Relaxed structures from a DFT study of these cases:
- As in place of one W atom in the top plane of the W(100) surface
- As in place of one W atom 1.5 Å below the W(100) surface
- As in place of one W atom 3.1 Å below the W(100) surface
- As in place of one W atom 4.6 Å below the W(100) surface

They can include metastable forms, forms that only their symmetry keeps from distorting, and reference structures, such as a clean host or a free molecule. Many lattices were held, and may come from another functional. Learned potentials proposed many of the starting structures, and made any amorphous part.

A slab (1 As and 55 W atoms), relaxed in rev-vdW-DF2 with the first 16 atoms held:
56
Lattice="8.9724 0 0 0 8.9724 0 0 0 23" pbc="T T F"
W 2.243 0 5.5
W 6.729 0 5.5
W 0 2.243 5.5
W 4.486 2.243 5.5
W 2.243 4.486 5.5
W 6.729 4.486 5.5
W 0 6.729 5.5
W 4.486 6.729 5.5
W 0 0 7.086
W 4.486 0 7.086
W 2.243 2.243 7.086
W 6.729 2.243 7.086
W 0 4.486 7.086
W 4.486 4.486 7.086
W 2.243 6.729 7.086
W 6.729 6.729 7.086
W 2.245 0 8.652
W 6.729 0.002 8.66
W -0.001 2.243 8.663
W 4.486 2.243 8.674
W 2.245 4.486 8.652
W 6.729 4.484 8.66
W 4.488 6.729 8.656
W 8.971 6.729 8.659
W 0.001 0.002 10.246
W 0.001 4.484 10.246
W 2.244 6.729 10.25
W 6.727 6.729 10.245
W 4.488 0.006 10.257
W 2.251 2.243 10.256
W 6.723 2.243 10.255
W 4.488 4.48 10.257
W 2.259 -0.001 11.795
W 6.728 0.009 11.822
W 8.969 2.243 11.8
W 2.26 4.486 11.794
W 6.728 4.477 11.822
W 0.005 6.729 11.812
W 4.474 6.729 11.784
W 4.468 2.243 11.864
W 2.191 2.243 13.44
W 6.715 2.244 13.445
W 0.042 4.489 13.404
W 6.702 6.729 13.386
W 0.041 8.97 13.404
W 4.476 4.52 13.457
W 2.254 6.729 13.467
W 4.476 8.939 13.457
W 2.217 4.525 14.83
W 4.526 6.731 14.835
W 2.215 8.93 14.83
As 4.455 2.244 14.928
W 8.781 2.243 14.869
W 7 4.592 14.913
W 8.747 6.731 14.908
W 6.999 8.865 14.913

A slab (1 As and 55 W atoms), relaxed in rev-vdW-DF2 with the first 16 atoms held:
56
Lattice="8.9724 0 0 0 8.9724 0 0 0 23" pbc="T T F"
W 2.243 0 5.5
W 6.729 0 5.5
W 0 2.243 5.5
W 4.486 2.243 5.5
W 2.243 4.486 5.5
W 6.729 4.486 5.5
W 0 6.729 5.5
W 4.486 6.729 5.5
W 0 0 7.086
W 4.486 0 7.086
W 2.243 2.243 7.086
W 6.729 2.243 7.086
W 0 4.486 7.086
W 4.486 4.486 7.086
W 2.243 6.729 7.086
W 6.729 6.729 7.086
W 0 2.247 8.667
W 4.486 2.244 8.671
W 2.244 4.486 8.655
W 6.728 4.486 8.655
W 0 6.733 8.656
W 4.486 6.726 8.672
W 2.245 8.971 8.658
W 6.727 8.971 8.658
W 2.248 2.241 10.248
W 6.725 2.241 10.248
W 0 4.483 10.245
W 4.486 8.971 10.234
W 0 0.008 10.251
W 4.486 4.479 10.255
W 2.245 6.727 10.251
W 6.727 6.727 10.251
W 2.247 0.005 11.813
W 6.726 0.005 11.813
W 4.486 2.243 11.848
W 0 2.262 11.837
W 2.245 4.465 11.806
W 6.728 4.465 11.806
W 4.486 6.727 11.847
W 0 6.752 11.794
W 0 0.034 13.43
W 4.486 0.036 13.394
W 2.244 2.235 13.448
W 6.728 2.235 13.448
W 4.486 4.447 13.435
W 0 4.531 13.403
W 2.244 6.703 13.42
W 6.729 6.703 13.42
W 0 6.885 14.814
W 0 2.469 14.861
W 2.258 4.423 14.876
W 6.715 4.423 14.876
W 4.486 6.931 14.935
W 2.285 8.799 14.855
W 6.688 8.8 14.855
As 4.486 4.593 16.155

A slab (1 As and 55 W atoms), relaxed in rev-vdW-DF2 with the first 16 atoms held:
56
Lattice="8.9724 0 0 0 8.9724 0 0 0 23" pbc="T T F"
W 2.243 0 5.5
W 6.729 0 5.5
W 0 2.243 5.5
W 4.486 2.243 5.5
W 2.243 4.486 5.5
W 6.729 4.486 5.5
W 0 6.729 5.5
W 4.486 6.729 5.5
W 0 0 7.086
W 4.486 0 7.086
W 2.243 2.243 7.086
W 6.729 2.243 7.086
W 0 4.486 7.086
W 4.486 4.486 7.086
W 2.243 6.729 7.086
W 6.729 6.729 7.086
W 2.243 0.003 8.649
W 6.729 0.007 8.661
W 0.002 2.246 8.65
W 4.485 2.246 8.65
W 2.243 4.492 8.671
W 6.729 4.485 8.669
W 0.002 6.724 8.66
W 4.485 6.724 8.66
W 0.004 0.007 10.229
W 4.482 0.007 10.229
W 2.243 6.733 10.248
W 6.729 6.727 10.23
W 2.243 2.249 10.26
W 6.729 2.252 10.265
W 0.008 4.475 10.265
W 4.478 4.475 10.265
W 2.243 0.045 11.782
W 6.729 0.005 11.798
W 0.002 2.232 11.823
W 4.485 2.232 11.823
W 6.729 4.518 11.841
W 4.489 6.708 11.803
W 8.97 6.708 11.803
W 2.243 4.479 11.879
W 4.515 8.932 13.349
W 8.944 8.932 13.349
W 6.729 2.288 13.394
W 2.243 6.841 13.37
W 6.729 6.761 13.382
W 0.009 4.46 13.49
W 4.477 4.46 13.49
As 2.243 2.823 14.049
W 2.243 0.39 14.654
W 6.73 0.232 14.899
W 4.634 1.97 14.896
W 8.824 1.97 14.896
W 6.73 4.802 14.913
W 4.527 6.589 14.901
W 8.931 6.589 14.901
W 2.243 5.126 15.133

A slab (1 As and 55 W atoms), relaxed in rev-vdW-DF2 with the first 16 atoms held:
56
Lattice="8.9724 0 0 0 8.9724 0 0 0 23" pbc="T T F"
W 2.243 0 5.5
W 6.729 0 5.5
W 0 2.243 5.5
W 4.486 2.243 5.5
W 2.243 4.486 5.5
W 6.729 4.486 5.5
W 0 6.729 5.5
W 4.486 6.729 5.5
W 0 0 7.086
W 4.486 0 7.086
W 2.243 2.243 7.086
W 6.729 2.243 7.086
W 0 4.486 7.086
W 4.486 4.486 7.086
W 2.243 6.729 7.086
W 6.729 6.729 7.086
W 6.729 0.006 8.664
W 0 2.241 8.653
W 4.487 2.241 8.653
W 2.243 4.485 8.656
W 6.729 4.487 8.663
W 0.002 6.728 8.664
W 4.484 6.728 8.664
W 2.243 8.969 8.653
W 0.002 0.002 10.246
W 4.484 0.002 10.246
W 0.006 4.48 10.242
W 4.48 4.479 10.242
W 2.243 6.727 10.249
W 6.729 6.738 10.247
W 2.243 2.237 10.263
W 6.729 2.244 10.254
W 2.243 0.013 11.817
W 6.729 0.02 11.823
W 0.02 2.229 11.819
W 4.466 2.228 11.819
W 2.243 4.464 11.834
W 6.729 4.526 11.799
W 4.493 6.718 11.813
W 8.966 6.718 11.813
W 6.729 2.314 13.369
W 4.49 4.438 13.388
W 8.967 4.441 13.389
W 2.244 6.736 13.366
W 6.73 6.794 13.439
W 0.019 8.97 13.411
W 4.466 8.97 13.411
W 2.241 0.003 14.807
W 4.51 2.133 14.836
W 8.949 2.133 14.836
W 6.726 4.726 14.838
W 6.73 0.367 14.894
W 2.242 4.572 14.854
W 0.149 6.498 14.873
W 4.347 6.492 14.872
As 2.243 2.265 16.055

A slab (1 As and 55 W atoms), relaxed in rev-vdW-DF2 with the first 16 atoms held:
56
Lattice="8.9724 0 0 0 8.9724 0 0 0 23" pbc="T T F"
W 2.243 0 5.5
W 6.729 0 5.5
W 0 2.243 5.5
W 4.486 2.243 5.5
W 2.243 4.486 5.5
W 6.729 4.486 5.5
W 0 6.729 5.5
W 4.486 6.729 5.5
W 0 0 7.086
W 4.486 0 7.086
W 2.243 2.243 7.086
W 6.729 2.243 7.086
W 0 4.486 7.086
W 4.486 4.486 7.086
W 2.243 6.729 7.086
W 6.729 6.729 7.086
W 2.248 0 8.677
W 6.731 0 8.66
W 0.001 2.243 8.659
W 4.481 2.246 8.666
W 2.24 4.486 8.658
W 6.73 4.486 8.676
W 0.001 6.729 8.659
W 4.481 6.726 8.666
W 4.498 0 10.247
W 8.966 0 10.242
W 2.24 2.225 10.24
W 6.729 2.237 10.247
W 4.502 4.486 10.244
W 8.953 4.486 10.234
W 2.24 6.747 10.24
W 6.729 6.735 10.247
As 2.262 4.486 11.727
W 2.262 0 11.821
W 6.744 0 11.822
W 4.488 2.239 11.83
W 8.947 2.225 11.818
W 6.756 4.486 11.821
W 4.488 6.734 11.83
W 8.947 6.747 11.818
W 0.043 0 13.427
W 4.532 0 13.437
W 2.22 2.249 13.425
W 6.708 2.237 13.438
W 0.045 4.486 13.414
W 4.566 4.487 13.438
W 2.22 6.725 13.425
W 6.708 6.736 13.438
W 2.47 0.001 14.881
W 6.978 0 14.902
W 4.264 2.245 14.886
W 8.766 2.233 14.882
W 2.525 4.487 14.912
W 7.003 4.487 14.893
W 4.264 6.729 14.886
W 8.766 6.739 14.882

A slab (1 As and 55 W atoms), relaxed in rev-vdW-DF2 with the first 16 atoms held:
56
Lattice="8.9724 0 0 0 8.9724 0 0 0 23" pbc="T T F"
W 2.243 0 5.5
W 6.729 0 5.5
W 0 2.243 5.5
W 4.486 2.243 5.5
W 2.243 4.486 5.5
W 6.729 4.486 5.5
W 0 6.729 5.5
W 4.486 6.729 5.5
W 0 0 7.086
W 4.486 0 7.086
W 2.243 2.243 7.086
W 6.729 2.243 7.086
W 0 4.486 7.086
W 4.486 4.486 7.086
W 2.243 6.729 7.086
W 6.729 6.729 7.086
W 2.245 0.014 8.657
W 6.732 0.007 8.659
W 4.49 2.243 8.658
W 8.965 2.243 8.66
W 2.245 4.472 8.657
W 6.732 4.48 8.659
W 4.499 6.729 8.656
W 8.954 6.729 8.658
W 4.5 0.012 10.247
W 8.967 0.006 10.245
W 2.243 2.243 10.249
W 4.5 4.474 10.247
W 8.967 4.48 10.245
W 6.72 6.729 10.247
W 6.728 2.243 10.252
As 2.234 6.729 10.258
W 2.261 0.022 11.829
W 6.744 0.006 11.827
W 4.475 2.243 11.831
W 8.948 2.243 11.823
W 2.261 4.464 11.829
W 6.744 4.48 11.827
W 4.472 6.729 11.828
W 8.932 6.729 11.83
W 2.19 2.243 13.417
W 6.691 2.243 13.433
W 0.047 4.488 13.42
W 4.529 4.488 13.424
W 2.208 6.729 13.41
W 6.689 6.729 13.408
W 0.047 8.971 13.42
W 4.529 8.97 13.424
W 4.214 2.244 14.899
W 8.734 2.243 14.886
W 2.503 4.504 14.909
W 6.986 4.508 14.89
W 4.197 6.73 14.917
W 8.72 6.729 14.905
W 6.986 8.95 14.89
W 2.503 8.955 14.909
